Relaxed point defects in HoRh2P2 (P4/nmm)

Each is one defect in a periodic cell, named by the atoms that it adds and removes. Nearby atoms may have rearranged, and its site needn't be the most stable one. Unless it was free, the lattice is the bulk crystal's, which may come from another functional.

One interstitial H atom (HHo8P16Rh16), relaxed in r2SCAN with the lattice free:
41
Lattice="8.1306 -0.0001 0 -4.0653 -4.1176 9.4426 -16.2614 -16.4705 18.8851" pbc="T T T"
P 7.1 -1.005 1.323
P -1.031 -3.063 4.714
P 3.034 -3.063 4.695
Rh 1.008 -3.063 5.797
Rh 5.061 -3.063 5.797
Ho -1.031 -5.099 7.011
Ho 3.034 -5.121 6.999
Rh -5.096 -7.18 9.431
Rh -1.031 -7.18 9.395
Rh -3.056 -5.12 9.439
Rh 0.994 -5.121 9.439
P -1.031 -9.1 10.743
P -1.031 -5.261 10.743
P -5.096 -9.238 10.766
Ho -3.086 -7.18 11.872
Ho 1.024 -7.18 11.872
Rh -5.096 -9.237 13.099
Rh -1.031 -9.218 13.057
P -9.162 -11.298 14.1
P -5.096 -11.298 14.153
P -7.14 -9.236 14.178
P -3.052 -9.236 14.178
Rh -7.136 -11.298 15.224
Rh -3.056 -11.298 15.224
Ho -9.162 -13.358 16.441
Ho -5.096 -13.379 16.454
P -7.142 -11.298 17.54
P -3.051 -11.298 17.54
Rh -13.227 -15.416 18.889
Rh -9.162 -15.416 18.886
Rh -11.202 -13.358 18.882
Rh -7.121 -13.358 18.882
H -13.227 -15.416 20.546
Ho -11.168 -15.416 21.325
Ho -7.155 -15.416 21.325
Rh -13.227 -17.496 22.499
Rh -9.162 -17.476 22.541
P -15.248 -17.477 23.621
P -11.206 -17.477 23.621
P -15.252 -19.533 27.003
P -11.202 -19.533 27.003
